Relaxed structures: I4/mcm Ta2Ni(110) on P42/mnm ZnF2(101)

4 cells of Ta2Ni(110) on 3 of ZnF2(101), with [001] along [010]; the film is strained by −3.1% and −3.1% in the plane and +3.5% along its normal. The learned potential PET-MAD placed the film on the substrate, for up to three pairs of terminations. DFT then relaxed up to 6 Å on each side of the interface, with the rest of the substrate held and the rest of the film rigid, and the same atoms of each slab alone.

The interface (84 F, 24 Ni, 48 Ta and 42 Zn atoms), relaxed in r2SCAN+rVV10:
198
Lattice="4.683 0 0 0 16.9014 0 0 0 44.8" pbc="T T F"
F 0.94 0.797 7.11
F 1.398 3.614 7.108
F 0.94 6.431 7.11
F 1.398 9.248 7.108
F 0.94 12.065 7.11
F 1.398 14.882 7.108
Zn 2.195 2.051 7.894
Zn 0.142 4.866 7.897
Zn 2.195 7.685 7.894
Zn 0.142 10.5 7.897
Zn 2.195 13.319 7.894
Zn 0.142 16.134 7.897
F 3.269 0.369 8.567
F 3.755 3.182 8.568
F 3.269 6.003 8.567
F 3.755 8.816 8.568
F 3.269 11.637 8.567
F 3.755 14.45 8.568
F 1.424 1.882 9.739
F 0.917 4.696 9.739
F 1.424 7.516 9.739
F 0.917 10.33 9.739
F 1.424 13.15 9.739
F 0.917 15.964 9.739
Zn 2.375 0.238 10.434
Zn 4.647 3.054 10.435
Zn 2.375 5.872 10.434
Zn 4.647 8.688 10.435
Zn 2.375 11.505 10.434
Zn 4.647 14.321 10.435
F 3.765 1.421 11.229
F 3.259 4.24 11.228
F 3.765 7.055 11.229
F 3.259 9.873 11.228
F 3.765 12.689 11.229
F 3.259 15.507 11.228
F 1.418 0.152 12.259
F 0.924 2.969 12.259
F 1.418 5.786 12.259
F 0.924 8.603 12.259
F 1.418 11.42 12.259
F 0.924 14.237 12.259
Zn 0 1.331 13.047
Zn 2.341 4.148 13.047
Zn 0 6.965 13.047
Zn 2.341 9.782 13.047
Zn 0 12.599 13.047
Zn 2.341 15.416 13.047
F 3.265 2.51 13.836
F 3.76 5.327 13.836
F 3.265 8.143 13.836
F 3.76 10.96 13.836
F 3.265 13.777 13.836
F 3.76 16.594 13.836
F 0.924 1.228 14.862
F 1.418 4.045 14.862
F 0.924 6.862 14.862
F 1.418 9.679 14.862
F 0.924 12.496 14.862
F 1.418 15.313 14.862
Zn 2.341 2.407 15.651
Zn 0 5.224 15.651
Zn 2.341 8.04 15.651
Zn 0 10.857 15.651
Zn 2.341 13.674 15.651
Zn 0 16.491 15.651
F 3.265 0.768 16.439
F 3.76 3.585 16.439
F 3.265 6.402 16.439
F 3.76 9.219 16.439
F 3.265 12.036 16.439
F 3.76 14.853 16.439
F 1.418 2.304 17.466
F 0.924 5.121 17.466
F 1.418 7.938 17.466
F 0.924 10.754 17.466
F 1.418 13.571 17.466
F 0.924 16.388 17.466
Zn 2.341 0.665 18.254
Zn 0 3.482 18.254
Zn 2.341 6.299 18.254
Zn 0 9.116 18.254
Zn 2.341 11.933 18.254
Zn 0 14.75 18.254
F 3.76 1.844 19.043
F 3.265 4.661 19.043
F 3.76 7.478 19.043
F 3.265 10.295 19.043
F 3.76 13.112 19.043
F 3.265 15.929 19.043
F 1.423 0.529 20.044
F 0.985 3.367 20.008
F 0.918 8.981 20.044
F 1.358 11.817 20.008
F 1.393 6.176 20.054
F 0.949 14.628 20.055
Zn 0.036 1.809 20.834
Zn 4.61 7.318 20.835
Zn 2.307 10.259 20.834
Zn 2.416 15.768 20.835
Zn 2.383 4.562 20.869
Zn 4.643 13.013 20.869
F 3.817 0.151 21.579
F 3.21 8.602 21.58
F 3.361 3.002 21.787
F 3.665 11.453 21.787
F 3.626 5.787 21.852
F 3.403 14.239 21.853
F 1.167 1.585 22.517
F 1.233 4.413 22.484
F 1.178 10.036 22.519
F 1.109 12.865 22.484
F 0.759 7.281 22.614
F 1.585 15.732 22.614
Zn 0.236 0.035 23.218
Zn 2.108 8.485 23.218
Zn 2.262 3.036 23.585
Zn 0.083 11.487 23.585
Zn 0.034 5.525 23.702
Zn 2.311 13.975 23.701
F 3.294 0.47 24.31
F 3.734 8.921 24.31
F 2.439 6.842 24.439
F 4.59 15.293 24.44
F 4.612 2.623 24.452
F 2.417 11.074 24.451
Ta 3.382 1.917 26.009
Ta 1.101 3.449 26.034
Ta 3.639 7.629 26.042
Ta 3.647 10.368 26.009
Ta 1.245 11.899 26.034
Ta 3.39 16.08 26.042
Ta 1.201 6.097 26.098
Ta 1.146 14.548 26.097
Ta 1.069 0.537 27.308
Ta 3.487 4.775 27.263
Ta 1.278 8.988 27.307
Ta 3.542 13.226 27.263
Ni 2.285 2.668 28.213
Ni 4.622 2.667 28.224
Ni 0.038 6.887 28.244
Ni 0.061 11.119 28.213
Ni 2.408 11.117 28.224
Ni 2.308 15.338 28.244
Ni 2.391 6.886 28.262
Ni 4.639 15.336 28.262
Ta 3.443 0.558 29.018
Ta 1.152 4.772 29.017
Ta 3.587 9.009 29.018
Ta 1.194 13.223 29.017
Ta 1.144 1.903 30.456
Ta 3.489 3.419 30.455
Ta 3.529 6.13 30.466
Ta 1.192 7.651 30.468
Ta 1.203 10.354 30.455
Ta 3.541 11.869 30.455
Ta 3.5 14.581 30.467
Ta 1.154 16.102 30.468
Ta 3.515 0.55 31.854
Ta 1.174 4.775 31.854
Ta 3.515 9 31.854
Ta 1.174 13.226 31.854
Ni 0.003 2.663 32.707
Ni 2.343 2.662 32.707
Ni 0.002 6.887 32.707
Ni 2.344 6.888 32.707
Ni 0.003 11.113 32.707
Ni 2.343 11.113 32.707
Ni 0.002 15.338 32.707
Ni 2.344 15.339 32.707
Ta 1.173 0.55 33.535
Ta 3.515 4.775 33.535
Ta 1.173 9.001 33.535
Ta 3.515 13.226 33.535
Ta 3.513 1.905 34.921
Ta 1.173 3.423 34.924
Ta 1.172 6.13 34.921
Ta 3.515 7.649 34.924
Ta 3.513 10.356 34.921
Ta 1.173 11.874 34.924
Ta 1.172 14.581 34.921
Ta 3.515 16.099 34.924
Ta 1.173 0.551 36.259
Ta 3.515 4.776 36.259
Ta 1.173 9.001 36.259
Ta 3.515 13.227 36.259
Ni 0.002 2.663 37.199
Ni 2.343 2.664 37.199
Ni 0.002 6.89 37.199
Ni 2.344 6.889 37.199
Ni 0.002 11.114 37.199
Ni 2.343 11.115 37.199
Ni 0.002 15.34 37.199
Ni 2.344 15.339 37.199
Ta 3.515 0.553 37.724
Ta 1.173 4.778 37.724
Ta 3.515 9.004 37.724
Ta 1.173 13.229 37.724

The strained slab of I4/mcm Ta2Ni(110) alone (24 Ni and 48 Ta atoms), relaxed in r2SCAN+rVV10:
72
Lattice="4.683 0 0 0 16.9014 0 0 0 25.6" pbc="T T F"
Ta 3.516 1.879 6.969
Ta 1.175 3.443 6.969
Ta 1.175 6.104 6.969
Ta 3.516 7.668 6.969
Ta 3.516 10.329 6.969
Ta 1.175 11.894 6.969
Ta 1.175 14.555 6.969
Ta 3.516 16.119 6.969
Ta 1.175 0.548 8.045
Ta 3.516 4.773 8.045
Ta 1.175 8.999 8.045
Ta 3.516 13.224 8.045
Ni 0.004 2.66 9.109
Ni 2.345 2.66 9.109
Ni 0.004 6.886 9.109
Ni 2.345 6.886 9.109
Ni 0.004 11.111 9.109
Ni 2.345 11.111 9.109
Ni 0.004 15.336 9.109
Ni 2.345 15.337 9.109
Ta 3.516 0.548 9.872
Ta 1.174 4.773 9.872
Ta 3.516 8.998 9.872
Ta 1.174 13.224 9.872
Ta 1.174 1.897 11.328
Ta 3.516 3.424 11.328
Ta 3.516 6.122 11.328
Ta 1.175 7.649 11.328
Ta 1.174 10.347 11.328
Ta 3.516 11.875 11.328
Ta 3.516 14.573 11.328
Ta 1.175 16.1 11.328
Ta 3.516 0.548 12.716
Ta 1.175 4.773 12.716
Ta 3.516 8.998 12.716
Ta 1.175 13.224 12.716
Ni 0.004 2.661 13.569
Ni 2.345 2.66 13.569
Ni 0.003 6.885 13.569
Ni 2.345 6.886 13.569
Ni 0.004 11.111 13.569
Ni 2.345 11.111 13.569
Ni 0.003 15.336 13.569
Ni 2.345 15.337 13.569
Ta 1.175 0.548 14.397
Ta 3.516 4.773 14.397
Ta 1.175 8.999 14.397
Ta 3.516 13.224 14.397
Ta 3.515 1.903 15.783
Ta 1.174 3.421 15.786
Ta 1.173 6.128 15.783
Ta 3.516 7.647 15.786
Ta 3.515 10.354 15.783
Ta 1.174 11.872 15.786
Ta 1.173 14.579 15.783
Ta 3.516 16.098 15.786
Ta 1.175 0.549 17.122
Ta 3.516 4.774 17.122
Ta 1.175 8.999 17.122
Ta 3.516 13.225 17.122
Ni 0.003 2.661 18.061
Ni 2.345 2.663 18.061
Ni 0.003 6.888 18.061
Ni 2.345 6.887 18.061
Ni 0.003 11.112 18.061
Ni 2.345 11.113 18.061
Ni 0.003 15.339 18.061
Ni 2.345 15.338 18.061
Ta 3.516 0.551 18.586
Ta 1.174 4.776 18.586
Ta 3.516 9.002 18.586
Ta 1.174 13.227 18.586

The interface (84 F, 24 Ni, 48 Ta and 42 Zn atoms), relaxed in r2SCAN+rVV10:
198
Lattice="4.683 0 0 0 16.9014 0 0 0 44.8" pbc="T T F"
F 0.94 0.797 7.019
F 1.398 3.614 7.017
F 0.94 6.431 7.019
F 1.398 9.248 7.017
F 0.94 12.065 7.019
F 1.398 14.882 7.017
Zn 2.195 2.051 7.803
Zn 0.142 4.866 7.806
Zn 2.195 7.685 7.803
Zn 0.142 10.5 7.806
Zn 2.195 13.319 7.803
Zn 0.142 16.134 7.806
F 3.269 0.369 8.476
F 3.755 3.182 8.476
F 3.269 6.003 8.476
F 3.755 8.816 8.476
F 3.269 11.637 8.476
F 3.755 14.45 8.476
F 1.424 1.882 9.648
F 0.917 4.696 9.648
F 1.424 7.516 9.648
F 0.917 10.33 9.648
F 1.424 13.15 9.648
F 0.917 15.964 9.648
Zn 2.375 0.238 10.343
Zn 4.647 3.054 10.345
Zn 2.375 5.872 10.343
Zn 4.647 8.688 10.345
Zn 2.375 11.505 10.343
Zn 4.647 14.321 10.345
F 3.765 1.421 11.138
F 3.259 4.24 11.137
F 3.765 7.055 11.138
F 3.259 9.873 11.137
F 3.765 12.689 11.138
F 3.259 15.507 11.137
F 1.418 0.152 12.168
F 0.924 2.969 12.168
F 1.418 5.786 12.168
F 0.924 8.603 12.168
F 1.418 11.42 12.168
F 0.924 14.237 12.168
Zn 0 1.331 12.956
Zn 2.341 4.148 12.956
Zn 0 6.965 12.956
Zn 2.341 9.782 12.956
Zn 0 12.599 12.956
Zn 2.341 15.416 12.956
F 3.265 2.51 13.745
F 3.76 5.327 13.745
F 3.265 8.143 13.745
F 3.76 10.96 13.745
F 3.265 13.777 13.745
F 3.76 16.594 13.745
F 0.924 1.228 14.771
F 1.418 4.045 14.771
F 0.924 6.862 14.771
F 1.418 9.679 14.771
F 0.924 12.496 14.771
F 1.418 15.313 14.771
Zn 2.341 2.407 15.56
Zn 0 5.224 15.56
Zn 2.341 8.04 15.56
Zn 0 10.857 15.56
Zn 2.341 13.674 15.56
Zn 0 16.491 15.56
F 3.265 0.768 16.348
F 3.76 3.585 16.348
F 3.265 6.402 16.348
F 3.76 9.219 16.348
F 3.265 12.036 16.348
F 3.76 14.853 16.348
F 1.418 2.304 17.375
F 0.924 5.121 17.375
F 1.418 7.938 17.375
F 0.924 10.754 17.375
F 1.418 13.571 17.375
F 0.924 16.388 17.375
Zn 2.341 0.665 18.163
Zn 0 3.482 18.163
Zn 2.341 6.299 18.163
Zn 0 9.116 18.163
Zn 2.341 11.933 18.163
Zn 0 14.75 18.163
F 3.76 1.844 18.951
F 3.265 4.661 18.951
F 3.76 7.478 18.951
F 3.265 10.295 18.951
F 3.76 13.112 18.951
F 3.265 15.929 18.951
F 1.321 6.031 19.925
F 1.094 8.846 19.915
F 1.296 11.825 19.925
F 1.422 0.541 20.026
F 0.958 3.382 19.971
F 0.958 14.645 19.96
Zn 0.038 7.239 20.662
Zn 2.251 10.301 20.667
Zn 0.034 1.788 20.779
Zn 2.363 15.767 20.799
Zn 2.369 4.466 20.877
Zn 0.025 13.121 20.891
F 3.626 8.873 21.396
F 3.748 0.14 21.472
F 3.345 2.957 21.501
F 3.275 6.212 21.53
F 3.682 11.418 21.507
F 3.356 14.288 21.588
F 1.402 9.792 22.436
F 0.741 7.138 22.623
Zn 2.527 7.852 22.57
F 1.134 12.822 22.556
F 0.886 1.646 22.722
F 1.32 15.634 22.693
F 1.533 4.417 22.797
Zn 4.417 10.482 23.042
Zn 4.623 16.882 23.217
F 2.994 0.818 24.048
F 3.877 3.588 24.036
F 3.31 9.146 24.04
Zn 1.547 14.039 24.014
F 2.908 6.766 24.142
F 3.93 12.008 24.123
F 3.549 15.397 24.147
Zn 1.965 2.675 24.164
Zn 0.994 5.709 24.172
Ta 2.605 16.43 25.72
Ta 2.574 8.027 25.846
Ta 4.626 3.732 25.864
Ta 0.089 12.213 25.931
Ni 1.258 1.661 26.419
Ni 1.343 14.316 26.423
Ni 1.237 5.851 26.508
Ni 3.596 1.613 26.618
Ni 3.599 5.879 26.605
Ni 1.31 10.115 26.551
Ni 3.655 10.101 26.627
Ni 3.671 14.337 26.583
Ta 0.252 16.454 27.406
Ta 2.328 3.748 27.451
Ta 0.203 7.973 27.451
Ta 2.446 12.226 27.493
Ta 2.452 0.882 28.803
Ta 0.107 2.401 28.814
Ta 0.1 5.101 28.833
Ta 2.45 6.631 28.795
Ta 2.472 9.328 28.823
Ta 0.133 10.878 28.829
Ta 0.148 13.579 28.804
Ta 2.478 15.095 28.794
Ta 2.446 3.756 30.247
Ta 0.132 7.984 30.243
Ta 0.137 16.437 30.226
Ta 2.458 12.218 30.264
Ni 1.293 1.649 31.063
Ni 3.633 1.648 31.064
Ni 1.292 5.873 31.064
Ni 3.634 5.874 31.063
Ni 1.293 10.099 31.063
Ni 3.633 10.099 31.064
Ni 1.292 14.324 31.064
Ni 3.634 14.325 31.063
Ta 0.122 3.761 31.917
Ta 2.463 7.986 31.917
Ta 0.122 12.212 31.917
Ta 2.463 16.437 31.917
Ta 0.122 0.887 33.28
Ta 2.464 2.413 33.282
Ta 2.463 5.113 33.28
Ta 0.123 6.638 33.282
Ta 0.122 9.338 33.28
Ta 2.464 10.863 33.282
Ta 2.463 13.563 33.28
Ta 0.123 15.089 33.282
Ta 0.122 3.761 34.724
Ta 2.464 7.987 34.724
Ta 0.122 12.212 34.724
Ta 2.464 16.437 34.724
Ni 1.294 1.647 35.492
Ni 3.636 1.649 35.493
Ni 1.295 5.875 35.493
Ni 3.635 5.873 35.492
Ni 1.294 10.098 35.492
Ni 3.636 10.1 35.493
Ni 1.295 14.325 35.493
Ni 3.635 14.323 35.492
Ta 2.465 3.763 36.559
Ta 0.123 7.988 36.559
Ta 2.465 12.213 36.559
Ta 0.123 16.439 36.559
Ta 2.464 0.848 37.614
Ta 0.125 2.45 37.618
Ta 0.123 5.073 37.614
Ta 2.467 6.675 37.618
Ta 2.464 9.298 37.614
Ta 0.125 10.9 37.618
Ta 0.123 13.524 37.614
Ta 2.467 15.126 37.618

The strained slab of I4/mcm Ta2Ni(110) alone (24 Ni and 48 Ta atoms), relaxed in r2SCAN+rVV10:
72
Lattice="4.683 0 0 0 16.9014 0 0 0 25.6" pbc="T T F"
Ta 0.124 3.621 6.95
Ta 2.465 7.846 6.95
Ta 0.124 12.071 6.95
Ta 2.465 16.297 6.95
Ni 1.294 1.508 7.508
Ni 3.636 1.508 7.508
Ni 1.294 5.733 7.508
Ni 3.636 5.733 7.508
Ni 1.294 9.959 7.508
Ni 3.636 9.959 7.508
Ni 1.294 14.184 7.508
Ni 3.636 14.184 7.508
Ta 2.465 3.621 8.432
Ta 0.124 7.846 8.432
Ta 2.465 12.071 8.432
Ta 0.124 16.297 8.432
Ta 2.465 0.743 9.779
Ta 0.124 2.273 9.78
Ta 0.124 4.968 9.779
Ta 2.465 6.498 9.78
Ta 2.465 9.193 9.779
Ta 0.124 10.724 9.78
Ta 0.124 13.419 9.779
Ta 2.465 14.949 9.78
Ta 2.465 3.621 11.225
Ta 0.124 7.846 11.225
Ta 2.465 12.072 11.225
Ta 0.124 16.297 11.225
Ni 1.295 1.508 12.033
Ni 3.635 1.508 12.033
Ni 1.294 5.733 12.033
Ni 3.636 5.734 12.033
Ni 1.295 9.959 12.033
Ni 3.635 9.958 12.033
Ni 1.294 14.184 12.033
Ni 3.636 14.184 12.033
Ta 0.124 3.62 12.887
Ta 2.466 7.846 12.887
Ta 0.124 12.071 12.887
Ta 2.466 16.296 12.887
Ta 0.124 0.747 14.249
Ta 2.465 4.972 14.249
Ta 0.124 9.197 14.249
Ta 2.465 13.423 14.249
Ta 2.466 2.272 14.251
Ta 0.125 6.497 14.251
Ta 2.466 10.723 14.251
Ta 0.125 14.948 14.251
Ta 0.124 3.621 15.694
Ta 2.466 7.846 15.694
Ta 0.124 12.072 15.694
Ta 2.466 16.297 15.694
Ni 1.296 1.507 16.461
Ni 3.638 1.509 16.462
Ni 1.297 5.734 16.462
Ni 3.637 5.732 16.461
Ni 1.296 9.957 16.461
Ni 3.638 9.96 16.462
Ni 1.297 14.185 16.462
Ni 3.637 14.183 16.461
Ta 2.467 3.622 17.528
Ta 0.126 7.847 17.528
Ta 2.467 12.073 17.528
Ta 0.126 16.298 17.528
Ta 2.466 0.707 18.583
Ta 0.127 2.309 18.587
Ta 0.125 4.932 18.583
Ta 2.469 6.534 18.587
Ta 2.466 9.158 18.583
Ta 0.127 10.76 18.587
Ta 0.125 13.383 18.583
Ta 2.469 14.985 18.587

The interface (84 F, 24 Ni, 48 Ta and 42 Zn atoms), relaxed in r2SCAN+rVV10:
198
Lattice="4.683 0 0 0 16.9014 0 0 0 44.8" pbc="T T F"
F 0.94 0.797 6.873
F 1.398 3.614 6.871
F 0.94 6.431 6.873
F 1.398 9.248 6.871
F 0.94 12.065 6.873
F 1.398 14.882 6.871
Zn 2.195 2.051 7.657
Zn 0.142 4.866 7.661
Zn 2.195 7.685 7.657
Zn 0.142 10.5 7.661
Zn 2.195 13.319 7.657
Zn 0.142 16.134 7.661
F 3.269 0.369 8.331
F 3.755 3.182 8.331
F 3.269 6.003 8.331
F 3.755 8.816 8.331
F 3.269 11.637 8.331
F 3.755 14.45 8.331
F 1.424 1.882 9.502
F 0.917 4.696 9.502
F 1.424 7.516 9.502
F 0.917 10.33 9.502
F 1.424 13.15 9.502
F 0.917 15.964 9.502
Zn 2.375 0.238 10.197
Zn 4.647 3.054 10.199
Zn 2.375 5.872 10.197
Zn 4.647 8.688 10.199
Zn 2.375 11.505 10.197
Zn 4.647 14.321 10.199
F 3.765 1.421 10.992
F 3.259 4.24 10.991
F 3.765 7.055 10.992
F 3.259 9.873 10.991
F 3.765 12.689 10.992
F 3.259 15.507 10.991
F 1.418 0.152 12.022
F 0.924 2.969 12.022
F 1.418 5.786 12.022
F 0.924 8.603 12.022
F 1.418 11.42 12.022
F 0.924 14.237 12.022
Zn 0 1.331 12.81
Zn 2.341 4.148 12.81
Zn 0 6.965 12.81
Zn 2.341 9.782 12.81
Zn 0 12.599 12.81
Zn 2.341 15.416 12.81
F 3.265 2.51 13.599
F 3.76 5.327 13.599
F 3.265 8.143 13.599
F 3.76 10.96 13.599
F 3.265 13.777 13.599
F 3.76 16.594 13.599
F 0.924 1.228 14.626
F 1.418 4.045 14.626
F 0.924 6.862 14.626
F 1.418 9.679 14.626
F 0.924 12.496 14.626
F 1.418 15.313 14.626
Zn 2.341 2.407 15.414
Zn 0 5.224 15.414
Zn 2.341 8.04 15.414
Zn 0 10.857 15.414
Zn 2.341 13.674 15.414
Zn 0 16.491 15.414
F 3.265 0.768 16.202
F 3.76 3.585 16.202
F 3.265 6.402 16.202
F 3.76 9.219 16.202
F 3.265 12.036 16.202
F 3.76 14.853 16.202
F 1.418 2.304 17.229
F 0.924 5.121 17.229
F 1.418 7.938 17.229
F 0.924 10.754 17.229
F 1.418 13.571 17.229
F 0.924 16.388 17.229
Zn 2.341 0.665 18.017
Zn 0 3.482 18.017
Zn 2.341 6.299 18.017
Zn 0 9.116 18.017
Zn 2.341 11.933 18.017
Zn 0 14.75 18.017
F 3.76 1.844 18.806
F 3.265 4.661 18.806
F 3.76 7.478 18.806
F 3.265 10.295 18.806
F 3.76 13.112 18.806
F 3.265 15.929 18.806
F 1.472 6.207 19.846
F 0.931 9.006 19.85
F 1.42 11.868 19.841
F 0.872 14.677 19.833
F 1.422 0.57 19.862
F 0.892 3.419 19.868
Zn 4.678 1.789 20.632
Zn 2.418 4.543 20.644
Zn 4.663 7.282 20.576
Zn 2.352 10.275 20.598
Zn 4.615 13.027 20.629
Zn 2.354 15.749 20.599
F 3.776 0.102 21.317
F 3.283 8.603 21.3
F 3.186 14.134 21.336
F 3.789 5.726 21.401
F 3.134 2.817 21.476
F 3.855 11.323 21.493
F 1.463 4.598 22.43
F 1.402 10.084 22.421
F 0.947 13.042 22.382
F 0.831 1.624 22.534
F 0.709 7.375 22.494
F 1.62 15.825 22.516
Zn 2.293 8.367 22.923
Zn 0.003 16.739 23.014
Zn 2.167 2.947 23.344
Zn 0.243 11.456 23.313
Zn 0.332 5.675 23.639
Zn 2.048 14.091 23.675
F 3.964 14.989 23.662
F 3.937 3.964 23.763
F 2.992 6.779 23.844
F 2.979 12.154 23.904
F 3.433 0.633 24.358
F 3.156 9.371 24.413
Ni 3.934 3.051 25.535
Ni 1.714 11.437 25.467
Ni 1.822 6.894 25.563
Ni 4.145 6.996 25.619
Ni 4.034 11.476 25.605
Ni 4.101 15.38 25.581
Ni 1.584 2.808 25.706
Ni 1.764 15.488 25.661
Ta 3.011 0.777 26.385
Ta 0.707 13.431 26.448
Ta 0.616 4.932 26.513
Ta 2.916 9.215 26.45
Ta 0.608 7.829 27.711
Ta 0.576 10.562 27.657
Ta 2.881 3.596 27.821
Ta 2.949 14.799 27.839
Ta 0.6 16.319 27.811
Ta 0.5 2.099 27.869
Ta 2.945 6.351 27.87
Ta 2.902 12.044 27.896
Ta 2.911 0.745 29.228
Ta 0.566 4.97 29.24
Ta 2.908 9.202 29.245
Ta 0.576 13.42 29.207
Ni 4.092 7.097 30.046
Ni 4.093 11.302 30.04
Ni 1.732 2.854 30.06
Ni 4.067 2.861 30.075
Ni 1.739 7.096 30.05
Ni 1.73 11.298 30.052
Ni 1.744 15.536 30.055
Ni 4.089 15.534 30.051
Ta 0.567 0.746 30.894
Ta 2.908 4.971 30.894
Ta 0.567 9.197 30.894
Ta 2.908 13.422 30.894
Ta 2.907 2.103 32.296
Ta 0.568 3.614 32.297
Ta 0.566 6.329 32.296
Ta 2.909 7.839 32.297
Ta 2.907 10.554 32.296
Ta 0.568 12.065 32.297
Ta 0.566 14.779 32.296
Ta 2.909 16.29 32.297
Ta 0.568 0.747 33.663
Ta 2.909 4.972 33.663
Ta 0.568 9.197 33.663
Ta 2.909 13.423 33.663
Ni 1.74 2.859 34.548
Ni 4.081 2.857 34.549
Ni 1.739 7.082 34.549
Ni 4.082 7.084 34.548
Ni 1.74 11.31 34.548
Ni 4.081 11.307 34.549
Ni 1.739 15.533 34.549
Ni 4.082 15.535 34.548
Ta 2.907 0.745 35.357
Ta 0.566 4.971 35.357
Ta 2.907 9.196 35.357
Ta 0.566 13.421 35.357
Ta 0.569 2.12 36.787
Ta 2.911 3.593 36.788
Ta 2.91 6.345 36.787
Ta 0.57 7.818 36.788
Ta 0.569 10.57 36.787
Ta 2.911 12.044 36.788
Ta 2.91 14.796 36.787
Ta 0.57 16.269 36.788
Ta 2.911 0.745 37.955
Ta 0.569 4.97 37.955
Ta 2.911 9.195 37.955
Ta 0.569 13.421 37.955

The strained slab of I4/mcm Ta2Ni(110) alone (24 Ni and 48 Ta atoms), relaxed in r2SCAN+rVV10:
72
Lattice="4.683 0 0 0 16.9014 0 0 0 25.6" pbc="T T F"
Ni 1.726 3.347 6.653
Ni 4.067 3.349 6.652
Ni 1.726 7.574 6.652
Ni 4.067 7.573 6.653
Ni 1.726 11.798 6.653
Ni 4.067 11.8 6.652
Ni 1.726 16.025 6.652
Ni 4.067 16.023 6.653
Ta 2.899 1.236 7.484
Ta 0.557 5.461 7.484
Ta 2.899 9.686 7.484
Ta 0.557 13.912 7.484
Ta 0.556 2.596 8.826
Ta 2.898 4.1 8.826
Ta 2.898 6.822 8.826
Ta 0.557 8.325 8.826
Ta 0.556 11.047 8.826
Ta 2.898 12.551 8.826
Ta 2.898 15.273 8.826
Ta 0.557 16.776 8.826
Ta 2.898 1.236 10.22
Ta 0.556 5.461 10.22
Ta 2.898 9.686 10.22
Ta 0.556 13.912 10.22
Ni 1.727 3.348 11.052
Ni 4.069 3.348 11.053
Ni 1.727 7.574 11.053
Ni 4.069 7.574 11.052
Ni 1.727 11.799 11.052
Ni 4.069 11.799 11.053
Ni 1.727 16.024 11.053
Ni 4.069 16.024 11.052
Ta 0.556 1.235 11.885
Ta 2.898 5.461 11.885
Ta 0.556 9.686 11.885
Ta 2.898 13.912 11.885
Ta 2.897 2.593 13.287
Ta 0.558 4.104 13.288
Ta 0.555 6.818 13.287
Ta 2.899 8.329 13.288
Ta 2.897 11.043 13.287
Ta 0.558 12.554 13.288
Ta 0.555 15.269 13.287
Ta 2.899 16.78 13.288
Ta 0.558 1.236 14.654
Ta 2.899 5.462 14.654
Ta 0.558 9.687 14.654
Ta 2.899 13.912 14.654
Ni 1.73 3.349 15.54
Ni 4.071 3.346 15.54
Ni 1.729 7.572 15.54
Ni 4.072 7.574 15.54
Ni 1.73 11.799 15.54
Ni 4.071 11.797 15.54
Ni 1.729 16.022 15.54
Ni 4.072 16.025 15.54
Ta 2.897 1.235 16.349
Ta 0.556 5.46 16.349
Ta 2.897 9.685 16.349
Ta 0.556 13.911 16.349
Ta 0.559 2.609 17.778
Ta 2.901 4.082 17.78
Ta 2.9 6.835 17.778
Ta 0.559 8.308 17.78
Ta 0.559 11.06 17.778
Ta 2.901 12.533 17.78
Ta 2.9 15.285 17.778
Ta 0.559 16.759 17.78
Ta 2.901 1.234 18.947
Ta 0.559 5.46 18.947
Ta 2.901 9.685 18.947
Ta 0.559 13.91 18.947
